Relaxed point defects in RbTmW2O8 (C2/c)

Each is one defect in a periodic cell, named by the atoms that it adds and removes. Nearby atoms may have rearranged, and its site needn't be the most stable one. Unless it was free, the lattice is the bulk crystal's, which may come from another functional.

O in place of one Rb atom (O65Rb7Tm8W16, charge -1), loosely relaxed in r2SCAN:
96
Lattice="-10.6431 0 0.0013 -0.8771 0 -11.4165 4.883 -10.3351 -5.7089" pbc="T T T"
O -0.852 -9.499 -15.996
Tm -2.478 -7.988 -15.634
W 0.662 -10.332 -15.537
O -4.061 -9.483 -15.383
O -0.242 -6.811 -14.99
O -6.728 -9.732 -14.718
O -3.382 -6.286 -14.498
O 1.222 -9.161 -14.07
O -6.081 -5.872 -13.936
O -1.876 -8.671 -13.54
O 1.938 -6.041 -13.155
W 2.652 -10.258 -12.986
W -2.883 -5.176 -12.961
O -7.147 -8.504 -12.81
Tm 0.265 -7.506 -12.837
Rb 0.33 -3.154 -12.848
W -1.773 -10.299 -12.694
W -7.196 -5.155 -12.75
O -1.342 -5.986 -12.542
O -2.728 -3.527 -12.135
O 2.376 -8.55 -11.835
O -3.958 -5.937 -11.773
O -9.127 -0.766 -11.781
O -0.439 -9.19 -11.568
O -5.822 -4.014 -11.62
O -6.659 -6.257 -11.197
O -1.204 -1.189 -11.214
O -3.14 -9.587 -11.082
O -8.549 -4.419 -11.06
O 0.659 -6.718 -10.722
O -4.333 -1.655 -10.637
O -5.772 -9.552 -10.285
O -0.507 -4.219 -10.283
W -5.291 -5.191 -10.125
W -10.409 -0.079 -10.103
Rb -2.142 -7.218 -10.001
Tm -2.195 -2.818 -10.002
Rb -7.349 -2.035 -9.986
Tm -7.231 -7.959 -9.882
W 0.973 -5.159 -9.883
O -3.761 -4.356 -9.691
O 1.667 -9.414 -9.589
O -5.152 -6.831 -9.279
O -10.191 -1.66 -9.239
O -0.95 -9.62 -8.907
O -6.353 -4.42 -8.912
O 2.363 -6.307 -8.769
O -2.865 -1.109 -8.677
O -3.665 -9.199 -8.372
O -9.053 -4.044 -8.35
O -0.34 -5.892 -8.22
O -5.556 -0.723 -8.186
O -1.699 -3.567 -7.884
O -6.769 -8.683 -7.786
O -2.942 -6.077 -7.446
O -8.136 -0.866 -7.426
W -2.26 -10.324 -7.258
W -7.718 -5.159 -7.255
Rb 0.81 -8.295 -7.117
Tm -4.6 -7.54 -7.142
Rb -4.541 -3.094 -7.115
Tm -9.747 -2.342 -7.11
W -1.456 -5.152 -7.033
O -6.195 -6.016 -6.841
O -0.825 -0.922 -6.823
O -2.073 -8.74 -6.392
O -7.551 -3.53 -6.422
O 1.851 -5.928 -6.058
O -3.371 -0.658 -6.034
O -5.266 -9.252 -5.896
O -0.07 -4.03 -5.929
O -0.864 -6.3 -5.52
O -6.086 -1.136 -5.491
O -2.777 -4.439 -5.373
O 2.637 -9.6 -5.326
O -4.106 -6.78 -5.036
O -9.245 -1.655 -4.987
O -5.376 -4.267 -4.599
W 0.477 -5.185 -4.41
W -4.672 -0.006 -4.379
Tm -7.042 -2.815 -4.297
Rb -1.622 -2.03 -4.296
Rb -6.94 -7.248 -4.234
W -3.889 -5.192 -4.183
W -9.099 -0.006 -4.18
O -8.642 -4.33 -3.994
O -4.463 -1.597 -3.528
O -0.598 -4.41 -3.222
O -7.759 -1.123 -3.05
O -3.302 -4.033 -2.679
O 0.191 -0.765 -2.488
O -6.561 -3.556 -2.168
O -2.402 -0.832 -1.698
Tm -3.976 -2.351 -1.399
W -0.865 -0.007 -1.273
O -5.648 -0.891 -1.116

O in place of one Rb atom (O65Rb7Tm8W16, charge -3), loosely relaxed in r2SCAN:
96
Lattice="-10.6431 0 0.0013 -0.8771 0 -11.4165 4.883 -10.3351 -5.7089" pbc="T T T"
O -0.789 -9.484 -15.952
Tm -2.414 -8.014 -15.635
O -4.062 -9.437 -15.409
O -0.214 -6.801 -15.016
O -6.741 -9.639 -14.728
O -3.363 -6.289 -14.53
O 1.329 -9.095 -14.123
O -6.075 -5.883 -13.973
O -1.9 -8.681 -13.54
O 1.945 -5.989 -13.196
W -2.86 -5.162 -12.986
W 2.787 -9.968 -12.879
Rb 0.351 -3.145 -12.855
Tm 0.299 -7.567 -12.809
W -7.181 -5.142 -12.784
W -1.794 -10.313 -12.69
O -1.332 -5.977 -12.567
O -6.486 -8.926 -12.416
O -2.693 -3.519 -12.163
O 1.977 -8.473 -11.841
O -3.944 -5.916 -11.797
O -9.105 -0.714 -11.799
O -5.806 -3.996 -11.643
O -0.565 -9.197 -11.523
O -6.636 -6.226 -11.249
O -1.185 -1.155 -11.217
O -3.185 -9.624 -11.085
O -8.527 -4.397 -11.091
O 0.545 -6.628 -10.733
O -4.309 -1.649 -10.678
O -0.469 -4.114 -10.26
O -5.768 -9.617 -10.153
Tm 3.35 -8.061 -10.224
W -5.263 -5.18 -10.147
W -10.431 -0.016 -10.114
Rb -2.15 -7.254 -10.025
Tm -2.194 -2.739 -9.986
Rb -7.347 -2.005 -9.983
W 0.986 -5.117 -9.898
W -4.127 -0.012 -9.821
O -3.749 -4.318 -9.718
O 1.673 -9.442 -9.487
O -5.083 -6.813 -9.34
O -10.21 -1.593 -9.25
O -0.941 -9.665 -8.917
O 2.375 -6.286 -8.862
O -6.332 -4.411 -8.932
O -2.848 -1.043 -8.714
O -3.636 -9.21 -8.362
O -9.056 -4.005 -8.342
O -0.328 -5.893 -8.24
O -5.546 -0.698 -8.182
O -6.76 -8.707 -7.854
O -1.724 -3.61 -7.916
O -2.931 -6.119 -7.463
O -8.155 -0.897 -7.43
W -2.204 -10.304 -7.285
W -7.709 -5.154 -7.313
Tm -4.627 -7.55 -7.211
Rb 0.836 -8.297 -7.14
W -1.455 -5.172 -7.053
Rb -4.468 -3.009 -7.116
Tm -9.878 -2.274 -7.117
W 4.007 -10.323 -7.008
O -6.209 -6.061 -6.897
O -0.988 -1.098 -6.835
O -1.986 -8.745 -6.392
O -7.449 -3.578 -6.437
O 1.845 -5.913 -6.11
O -0.081 -4.04 -5.954
O -3.358 -0.552 -5.955
O -5.275 -9.216 -5.921
O -0.845 -6.314 -5.536
O -6.091 -1.174 -5.524
O 2.668 -9.591 -5.376
O -2.762 -4.461 -5.4
O -4.121 -6.784 -5.078
O -9.266 -1.698 -4.987
O -5.352 -4.277 -4.626
W 0.499 -5.187 -4.441
W -4.599 -0.026 -4.434
Rb -6.961 -7.197 -4.296
Tm -6.999 -2.814 -4.324
Rb -1.628 -2.041 -4.301
W -3.875 -5.217 -4.208
W -9.091 -0.064 -4.15
O -8.615 -4.335 -4.03
O -4.486 -1.625 -3.554
O -0.574 -4.407 -3.247
O -7.748 -1.162 -3.046
O -3.29 -4.035 -2.709
O 0.213 -0.805 -2.454
O -6.501 -3.53 -2.2
O -2.396 -0.847 -1.726
Tm -3.978 -2.351 -1.431
O -5.626 -0.915 -1.106

O in place of one Rb atom (O65Rb7Tm8W16, charge +2, atomic moments summing to 0.9 μB), loosely relaxed in r2SCAN:
96
Lattice="-10.6431 0 0.0013 -0.8771 0 -11.4165 4.883 -10.3351 -5.7089" pbc="T T T"
O -0.898 -9.488 -16.027
Tm -2.582 -8.07 -15.719
O -4.153 -9.537 -15.393
O -0.114 -6.715 -14.96
O -6.761 -9.607 -14.573
O -3.274 -6.259 -14.594
O 1.182 -9.186 -14.103
O -1.961 -8.674 -13.604
O -5.84 -6.122 -13.591
W -2.515 -4.986 -13.335
O 2.053 -6.071 -13.15
W 2.548 -10.281 -12.953
Rb 0.348 -3.043 -12.851
Tm 0.349 -7.593 -12.848
O -4.967 -6.869 -12.849
W -1.862 -10.281 -12.749
O -1.359 -6.077 -12.544
W -7.427 -4.986 -12.361
O -2.651 -3.608 -12.169
O 2.642 -8.672 -12.097
O -4.123 -6.114 -12.087
O -9.205 -0.761 -11.782
O -0.496 -9.185 -11.596
O -5.772 -4.055 -11.548
O -1.274 -1.168 -11.219
O -3.193 -9.606 -11.128
O -6.675 -6.259 -11.096
O -8.557 -4.359 -11.046
O 0.815 -6.719 -10.734
O -4.413 -1.677 -10.694
O -5.8 -9.525 -10.309
O -0.486 -4.269 -10.286
Rb -2.187 -7.235 -10.064
W -10.569 -0.033 -10.058
Tm 3.26 -8.07 -9.981
W -5.282 -5.213 -10.026
Tm -2.181 -2.78 -10.01
Rb -7.411 -1.981 -9.965
W -4.275 -0.031 -9.874
O -3.682 -4.468 -9.783
O 1.585 -9.494 -9.673
W 0.879 -5.243 -9.708
O -10.399 -1.661 -9.251
O -5.074 -6.836 -9.25
O -1.017 -9.615 -8.927
O -6.314 -4.401 -8.816
O 2.391 -6.311 -8.743
O -2.929 -1.131 -8.74
O -3.708 -9.24 -8.404
O -9.009 -4.028 -8.352
O -0.293 -5.912 -8.249
O -5.617 -0.705 -8.213
O -1.645 -3.594 -7.903
O 3.762 -8.722 -7.846
O -2.903 -6.079 -7.458
O -8.202 -0.888 -7.477
W -7.612 -5.157 -7.264
Rb 0.782 -8.347 -7.141
Tm -4.529 -7.627 -7.139
Rb -4.535 -3.046 -7.141
Tm -9.863 -2.277 -7.141
W -1.452 -5.157 -7.016
O -6.168 -6.087 -6.82
O -0.876 -0.885 -6.805
O -2.204 -8.72 -6.44
O -7.417 -3.6 -6.371
O -3.461 -0.706 -6.07
O 1.866 -5.912 -6.03
O -5.369 -9.24 -5.88
O -0.063 -4.027 -5.922
O -0.821 -6.309 -5.536
O -2.759 -4.397 -5.459
O -6.149 -1.131 -5.543
O 2.582 -9.613 -5.356
O -3.986 -6.842 -5.024
O -9.332 -1.654 -5.033
W 0.701 -5.245 -4.576
O -5.39 -4.476 -4.492
W -4.806 -0.033 -4.41
W -3.787 -5.213 -4.252
Tm -6.882 -2.779 -4.267
Rb -1.667 -1.982 -4.316
Rb -6.884 -7.236 -4.214
W -9.155 -0.029 -4.226
O -8.583 -4.265 -3.994
O -4.669 -1.681 -3.589
O -0.513 -4.358 -3.231
O -7.802 -1.167 -3.067
O -3.306 -4.064 -2.721
O 0.127 -0.758 -2.503
O -6.412 -3.607 -2.109
O -2.473 -0.899 -1.731
W -7.24 -0.012 -1.559
Tm -4.101 -2.361 -1.431
W -0.962 -0.011 -1.31
O -5.728 -0.897 -1.135

O in place of one Rb atom (O65Rb7Tm8W16, charge -2, atomic moments summing to 0.9 μB), loosely relaxed in r2SCAN:
96
Lattice="-10.6431 0 0.0013 -0.8771 0 -11.4165 4.883 -10.3351 -5.7089" pbc="T T T"
O -0.808 -9.492 -15.972
Tm -2.437 -8.002 -15.639
O -4.07 -9.442 -15.399
O -0.219 -6.804 -15.015
O -6.742 -9.653 -14.72
O -3.368 -6.285 -14.528
O 1.286 -9.129 -14.105
O -6.071 -5.877 -13.964
O -1.876 -8.673 -13.543
O 1.948 -6.004 -13.194
W -2.868 -5.162 -12.985
W 2.685 -10.106 -12.905
Rb 0.343 -3.156 -12.857
Tm 0.292 -7.525 -12.841
W -7.181 -5.143 -12.78
W -1.771 -10.303 -12.699
O -1.333 -5.974 -12.569
O -6.669 -8.79 -12.446
O -2.702 -3.52 -12.155
O 2.07 -8.485 -11.863
O -3.948 -5.923 -11.799
O -9.116 -0.745 -11.779
O -5.807 -3.998 -11.642
O -0.484 -9.193 -11.549
O -6.647 -6.224 -11.233
O -1.192 -1.16 -11.216
O -3.14 -9.607 -11.081
O -8.537 -4.402 -11.089
O 0.587 -6.663 -10.74
O -4.31 -1.653 -10.665
O -0.483 -4.155 -10.272
O -5.743 -9.606 -10.2
Tm -7.258 -8.035 -10.122
W -5.271 -5.183 -10.146
W -10.437 -0.027 -10.1
Rb -2.145 -7.223 -10.026
Tm -2.186 -2.766 -9.992
Rb -7.344 -2.019 -9.984
W 0.984 -5.135 -9.903
W -4.156 -0.007 -9.84
O -3.749 -4.332 -9.716
O 1.673 -9.449 -9.546
O -5.111 -6.825 -9.334
O -10.203 -1.608 -9.243
O -0.944 -9.624 -8.906
O -6.334 -4.414 -8.929
O 2.379 -6.299 -8.844
O -2.844 -1.055 -8.7
O -3.634 -9.211 -8.361
O -9.051 -4.022 -8.357
O -0.329 -5.89 -8.238
O -5.541 -0.71 -8.187
O -6.756 -8.708 -7.859
O -1.715 -3.589 -7.905
O -2.931 -6.103 -7.464
O -8.134 -0.877 -7.433
W -2.239 -10.319 -7.253
W -7.71 -5.161 -7.305
Tm -4.617 -7.542 -7.196
Rb 0.837 -8.294 -7.14
W -1.452 -5.162 -7.052
Rb -4.503 -3.059 -7.129
Tm -9.804 -2.305 -7.126
W 4.024 -10.332 -7.012
O -6.201 -6.046 -6.885
O -0.889 -1.004 -6.861
O -2.016 -8.748 -6.383
O -7.488 -3.56 -6.444
O 1.849 -5.92 -6.103
O -0.07 -4.032 -5.954
O -3.346 -0.607 -6.009
O -5.271 -9.226 -5.922
O -0.85 -6.306 -5.536
O -6.073 -1.152 -5.509
O 2.658 -9.586 -5.365
O -2.764 -4.447 -5.397
O -4.115 -6.776 -5.075
O -9.228 -1.686 -4.993
O -5.358 -4.272 -4.622
W 0.494 -5.184 -4.439
W -4.662 -0.007 -4.386
Rb -6.947 -7.209 -4.279
Tm -7.014 -2.821 -4.321
Rb -1.617 -2.033 -4.313
W -3.876 -5.206 -4.208
W -9.067 -0.049 -4.163
O -8.621 -4.335 -4.025
O -4.48 -1.612 -3.544
O -0.579 -4.404 -3.249
O -7.732 -1.148 -3.045
O -3.289 -4.029 -2.705
O 0.22 -0.801 -2.472
O -6.519 -3.536 -2.196
O -2.39 -0.841 -1.722
Tm -3.972 -2.35 -1.422
O -5.633 -0.901 -1.114

O in place of one Tm atom (O65Rb8Tm7W16, charge +1, atomic moments summing to 1.8 μB), loosely relaxed in r2SCAN:
96
Lattice="-10.6431 0 0.0013 -0.8771 0 -11.4165 4.883 -10.3351 -5.7089" pbc="T T T"
O -0.891 -9.423 -16.014
Tm -2.582 -8.058 -15.751
O -4.209 -9.509 -15.436
O -0.392 -6.836 -14.822
O -6.791 -9.616 -14.64
O -3.329 -6.296 -14.559
O 1.22 -9.265 -14.129
O -5.979 -5.878 -13.937
O -2.281 -8.746 -13.638
O -0.23 -6.874 -13.432
O -8.596 -5.817 -13.195
W -2.864 -4.985 -13.117
W 2.458 -10.257 -12.963
W -1.952 -10.294 -12.822
Rb -5.019 -8.29 -12.841
Rb 0.443 -3.132 -12.786
O -1.142 -6.26 -12.717
W -7.09 -5.118 -12.706
O 2.878 -8.751 -12.098
O -2.299 -3.65 -12.088
O -3.754 -5.88 -11.884
O -9.243 -0.727 -11.804
O -0.664 -9.322 -11.573
O -5.719 -3.997 -11.536
O -1.293 -1.158 -11.259
O -6.521 -6.263 -11.214
O -3.256 -9.623 -11.124
O -8.425 -4.431 -10.988
O -4.514 -1.627 -10.748
O 1.024 -6.867 -10.484
O -5.831 -9.474 -10.292
O -0.434 -4.418 -10.248
Rb -2.015 -7.208 -10.058
W -10.613 -0.033 -10.138
Tm 3.18 -7.949 -10.007
W -5.217 -5.134 -10.034
Rb -7.448 -2.026 -9.998
Tm -1.997 -2.828 -9.934
W -4.272 -0.024 -9.888
W 1.121 -5.215 -9.809
O -3.662 -4.319 -9.682
O 1.601 -9.501 -9.648
O -5.028 -6.779 -9.268
O -10.458 -1.686 -9.326
O -1.005 -9.585 -8.909
O -6.281 -4.391 -8.813
O -2.957 -1.201 -8.786
O 2.492 -6.275 -8.64
O -3.74 -9.201 -8.42
O -9.017 -4.043 -8.253
O -5.688 -0.701 -8.254
O -0.295 -5.935 -8.111
O 3.725 -8.734 -7.888
O -1.574 -3.59 -7.803
O -2.935 -6.064 -7.453
O -8.284 -0.941 -7.491
W -2.415 -10.273 -7.282
Tm -4.604 -7.574 -7.196
Tm -9.959 -2.287 -7.197
Rb 0.807 -8.3 -7.136
W -7.647 -5.124 -7.144
Rb -4.489 -3.07 -7.115
W -1.458 -5.208 -6.989
O -0.95 -0.922 -6.893
O -6.187 -6.068 -6.755
O -2.271 -8.646 -6.449
O -7.366 -3.538 -6.304
O -3.526 -0.67 -6.039
O -5.405 -9.228 -5.93
O 1.852 -5.857 -5.92
O -0.061 -3.933 -5.82
O -0.744 -6.297 -5.458
O -6.189 -1.079 -5.54
O 2.576 -9.624 -5.402
O -2.735 -4.507 -5.315
O -4.123 -6.839 -5.068
O -9.424 -1.64 -5.043
O -5.32 -4.305 -4.574
W 0.532 -5.027 -4.487
W -4.782 -0.026 -4.374
Rb -1.715 -1.987 -4.316
W -3.893 -5.307 -4.183
Tm -6.884 -2.778 -4.209
W -9.22 -0.04 -4.206
Rb -7.07 -7.249 -4.134
O -8.616 -4.248 -3.927
O -4.699 -1.663 -3.576
O -0.535 -4.43 -3.157
O -7.827 -1.126 -3.069
O -3.264 -3.964 -2.588
O 0.11 -0.769 -2.526
O -6.308 -3.44 -2.087
O -2.503 -0.925 -1.762
Tm -4.264 -2.259 -1.384
W -1.005 -0.017 -1.343
O -5.764 -0.75 -1.101

O in place of one Tm atom (O65Rb8Tm7W16, charge +3), loosely relaxed in r2SCAN:
96
Lattice="-10.6431 0 0.0013 -0.8771 0 -11.4165 4.883 -10.3351 -5.7089" pbc="T T T"
O -0.886 -9.384 -15.987
Tm -2.634 -8.055 -15.769
O -4.19 -9.537 -15.405
O -0.293 -6.845 -14.764
O -6.77 -9.641 -14.619
O -3.294 -6.302 -14.536
O 1.255 -9.263 -14.134
O -5.983 -5.882 -13.937
O -2.221 -8.733 -13.62
O -0.441 -7.073 -13.427
O -8.613 -5.863 -13.16
W -2.887 -4.964 -13.116
W 2.488 -10.252 -12.963
Rb -4.974 -8.276 -12.842
Rb 0.443 -3.129 -12.814
W -1.841 -10.296 -12.749
O -1.09 -6.188 -12.716
W -7.107 -5.134 -12.715
O 2.904 -8.736 -12.111
O -2.301 -3.632 -12.093
O -3.781 -5.842 -11.877
O -9.243 -0.718 -11.787
O -0.607 -9.231 -11.586
O -5.743 -3.989 -11.543
O -1.294 -1.159 -11.252
O -6.538 -6.265 -11.217
O -3.221 -9.623 -11.097
O -8.447 -4.429 -10.993
O -4.537 -1.618 -10.759
O 1.045 -6.88 -10.427
O -5.824 -9.504 -10.309
O -0.452 -4.432 -10.289
W 0.045 -10.312 -10.129
Rb -2.033 -7.192 -10.064
W -10.596 -0.045 -10.137
Tm 3.22 -7.975 -10
W -5.232 -5.14 -10.044
Rb -7.429 -2.017 -9.982
Tm -1.999 -2.841 -9.94
W -4.283 -0.032 -9.901
W 1.109 -5.172 -9.8
O 1.586 -9.498 -9.685
O -3.692 -4.3 -9.684
O -5.044 -6.787 -9.273
O -10.442 -1.702 -9.323
O -1.044 -9.574 -8.914
O -6.315 -4.42 -8.821
O -2.948 -1.172 -8.808
O 2.477 -6.295 -8.664
O -3.757 -9.204 -8.411
O -9.03 -4.049 -8.273
O -5.618 -0.68 -8.238
O -0.303 -5.92 -8.124
O 3.732 -8.73 -7.874
O -1.578 -3.585 -7.818
O -2.935 -6.056 -7.451
O -8.208 -0.916 -7.448
W -2.422 -10.266 -7.28
Rb 0.79 -8.305 -7.154
Tm -4.596 -7.571 -7.191
Tm -9.896 -2.265 -7.186
W -7.661 -5.15 -7.137
Rb -4.503 -3.088 -7.104
W -1.461 -5.198 -6.991
O -0.933 -0.94 -6.885
O -6.193 -6.07 -6.743
O -2.288 -8.637 -6.448
O -7.422 -3.551 -6.328
O -3.525 -0.652 -6.076
O -5.403 -9.229 -5.906
O 1.837 -5.879 -5.926
O -0.049 -3.91 -5.839
O -6.184 -1.15 -5.541
O 2.574 -9.63 -5.403
O -0.742 -6.293 -5.446
O -2.739 -4.513 -5.311
O -4.087 -6.861 -5.036
O -9.384 -1.651 -5.038
O -5.331 -4.333 -4.583
W 0.509 -5.002 -4.501
Rb -1.744 -1.992 -4.318
W -3.893 -5.307 -4.179
Tm -6.883 -2.775 -4.222
W -9.2 -0.05 -4.2
Rb -7.046 -7.254 -4.142
O -8.625 -4.264 -3.947
O -4.721 -1.634 -3.598
O -0.555 -4.411 -3.18
O -7.835 -1.13 -3.051
O -3.275 -3.968 -2.598
O 0.101 -0.765 -2.529
O -6.334 -3.455 -2.094
O -2.514 -0.912 -1.758
Tm -4.305 -2.251 -1.44
W -1.012 -0.015 -1.341
O -5.764 -0.722 -1.097

O in place of one Tm atom (O65Rb8Tm7W16, charge -1), loosely relaxed in r2SCAN:
96
Lattice="-10.6431 0 0.0013 -0.8771 0 -11.4165 4.883 -10.3351 -5.7089" pbc="T T T"
O -0.89 -9.441 -16.012
Tm -2.554 -8.04 -15.698
O -4.185 -9.517 -15.427
O -0.53 -6.824 -14.916
O -6.764 -9.614 -14.644
O -3.348 -6.293 -14.523
O 1.254 -9.257 -14.143
O -5.972 -5.901 -13.923
O -2.281 -8.788 -13.615
O -0.237 -6.79 -13.503
O -8.563 -5.798 -13.172
W 2.477 -10.265 -12.976
W -2.837 -5.046 -13.035
W -1.857 -10.299 -12.751
Rb -4.995 -8.309 -12.831
Rb 0.417 -3.166 -12.799
O -1.263 -6.134 -12.723
W -7.06 -5.116 -12.695
O 2.89 -8.745 -12.122
O -2.436 -3.576 -12.09
O -3.823 -5.857 -11.806
O -9.232 -0.739 -11.793
O -0.626 -9.251 -11.585
O -5.714 -3.984 -11.519
O -1.28 -1.151 -11.251
O -6.531 -6.27 -11.19
O -3.244 -9.637 -11.075
O -8.417 -4.396 -10.989
O -4.497 -1.619 -10.755
O 1.033 -6.821 -10.558
O -5.834 -9.462 -10.277
O -0.436 -4.393 -10.277
W 0.011 -10.326 -10.15
Rb -1.985 -7.21 -10.127
W -10.584 -0.039 -10.14
Tm 3.12 -7.971 -10.03
W -5.208 -5.143 -10.03
Rb -7.413 -2.007 -9.974
Tm -2.009 -2.825 -9.949
W -4.266 -0.023 -9.882
W 1.119 -5.2 -9.835
O 1.551 -9.505 -9.696
O -3.67 -4.3 -9.653
O -10.419 -1.682 -9.317
O -4.991 -6.775 -9.248
O -1.065 -9.583 -8.911
O -6.286 -4.408 -8.814
O -2.936 -1.203 -8.794
O 2.467 -6.285 -8.659
O -3.754 -9.211 -8.384
O -9.014 -4.047 -8.263
O -0.297 -5.945 -8.17
O -5.621 -0.697 -8.233
O 3.702 -8.732 -7.89
O -1.561 -3.583 -7.826
O -2.92 -6.061 -7.46
O -8.221 -0.958 -7.421
W -2.398 -10.283 -7.278
Rb 0.78 -8.323 -7.151
Tm -4.572 -7.558 -7.17
Tm -9.898 -2.286 -7.172
W -7.671 -5.159 -7.142
Rb -4.511 -3.082 -7.104
W -1.429 -5.204 -7.018
O -0.921 -0.927 -6.898
O -6.185 -6.082 -6.748
O -2.251 -8.666 -6.428
O -7.427 -3.578 -6.298
O -3.517 -0.678 -6.076
O -5.398 -9.216 -5.922
O 1.839 -5.908 -5.937
O -0.052 -3.977 -5.862
O -0.777 -6.298 -5.499
O -6.184 -1.191 -5.527
O 2.584 -9.612 -5.404
O -2.736 -4.487 -5.34
O -4.068 -6.842 -5.037
O -9.464 -1.644 -5.008
O -5.325 -4.333 -4.567
W 0.501 -5.039 -4.447
Rb -1.743 -1.982 -4.319
W -3.857 -5.279 -4.175
Tm -6.857 -2.779 -4.218
W -9.231 -0.045 -4.18
Rb -7.071 -7.235 -4.111
O -8.62 -4.297 -3.924
O -4.719 -1.647 -3.585
O -0.569 -4.354 -3.192
O -7.843 -1.144 -3.051
O -3.241 -4.014 -2.619
O 0.101 -0.77 -2.509
O -6.282 -3.439 -2.086
O -2.507 -0.901 -1.762
Tm -4.234 -2.289 -1.431
W -1.013 -0.001 -1.331
O -5.754 -0.774 -1.107

O in place of one Tm atom (O65Rb8Tm7W16, charge -3), loosely relaxed in r2SCAN:
96
Lattice="-10.6431 0 0.0013 -0.8771 0 -11.4165 4.883 -10.3351 -5.7089" pbc="T T T"
O -0.836 -9.454 -16.042
Tm -2.427 -7.95 -15.688
O -4.134 -9.415 -15.463
O -0.306 -6.799 -15.143
O -6.698 -9.628 -14.629
O -3.401 -6.269 -14.519
O 1.433 -9.275 -14.24
O -6.088 -5.88 -13.975
O -2.322 -8.722 -13.596
O 1.953 -5.872 -13.21
W -2.843 -5.15 -12.993
Rb -4.999 -8.28 -12.866
Rb 0.321 -3.191 -12.851
W -1.737 -10.182 -12.756
W -7.205 -5.111 -12.772
O 0.036 -9.116 -12.511
O -1.351 -5.876 -12.519
O -2.75 -3.482 -12.169
O 2.937 -8.81 -12.094
O -3.96 -5.911 -11.792
O -9.171 -0.744 -11.786
O -5.812 -3.984 -11.574
O -0.789 -9.005 -11.304
O -6.624 -6.272 -11.253
O -1.222 -1.146 -11.222
O -3.216 -9.584 -11.066
O -8.499 -4.387 -11.059
O -4.334 -1.668 -10.711
O 0.947 -6.801 -10.55
O -5.789 -9.469 -10.259
O -0.493 -4.297 -10.318
W -5.272 -5.186 -10.129
Tm -2.183 -2.824 -10.053
W -10.495 -0.025 -10.117
Tm 3.195 -7.942 -10.027
Rb -2.093 -7.075 -10.039
Rb -7.382 -2.02 -9.992
W 1.035 -5.17 -9.88
W -4.217 -0.015 -9.86
W -4.271 -10.328 -9.85
O 1.621 -9.468 -9.694
O -3.735 -4.367 -9.698
O -5.133 -6.816 -9.286
O -10.216 -1.606 -9.265
O -0.957 -9.614 -8.86
O -6.322 -4.405 -8.902
O 2.453 -6.26 -8.722
O -2.911 -1.228 -8.733
O -3.671 -9.174 -8.358
O -9.015 -4.014 -8.357
O -5.612 -0.691 -8.332
O -0.307 -5.867 -8.214
O 3.757 -8.691 -7.873
O -1.692 -3.546 -7.938
O -2.939 -6.051 -7.478
O -8.061 -0.925 -7.407
W -2.292 -10.308 -7.244
Tm -4.586 -7.498 -7.151
W -7.683 -5.126 -7.237
Rb -4.572 -3.072 -7.178
W -2.346 -0.004 -7.225
Rb 0.808 -8.256 -7.145
W -1.453 -5.109 -7.064
Tm -9.732 -2.302 -7.131
W 3.938 -10.295 -7.01
O -0.835 -0.944 -6.886
O -6.175 -6 -6.801
O -2.092 -8.711 -6.4
O -7.527 -3.496 -6.402
O 1.844 -5.886 -6.07
O -0.083 -3.992 -5.965
O -3.392 -0.792 -5.977
O -5.337 -9.194 -5.923
O -0.913 -6.245 -5.563
O -6.043 -1.108 -5.506
O 2.617 -9.619 -5.433
O -2.806 -4.395 -5.414
O -4.107 -6.752 -5.051
O -9.304 -1.631 -4.969
O -5.398 -4.241 -4.632
W 0.467 -5.174 -4.428
Tm -7.052 -2.799 -4.294
Rb -1.604 -2.031 -4.284
W -4.754 -0.074 -4.347
Rb -7.107 -7.207 -4.173
W -3.905 -5.149 -4.205
O -8.644 -4.302 -3.995
O -4.556 -1.614 -3.458
O -0.631 -4.389 -3.246
O -7.773 -1.106 -3.047
O -3.331 -3.986 -2.739
O 0.177 -0.726 -2.482
O -6.464 -3.474 -2.182
O -2.426 -0.861 -1.77
Tm -4.014 -2.377 -1.373
O -5.684 -0.87 -1.094
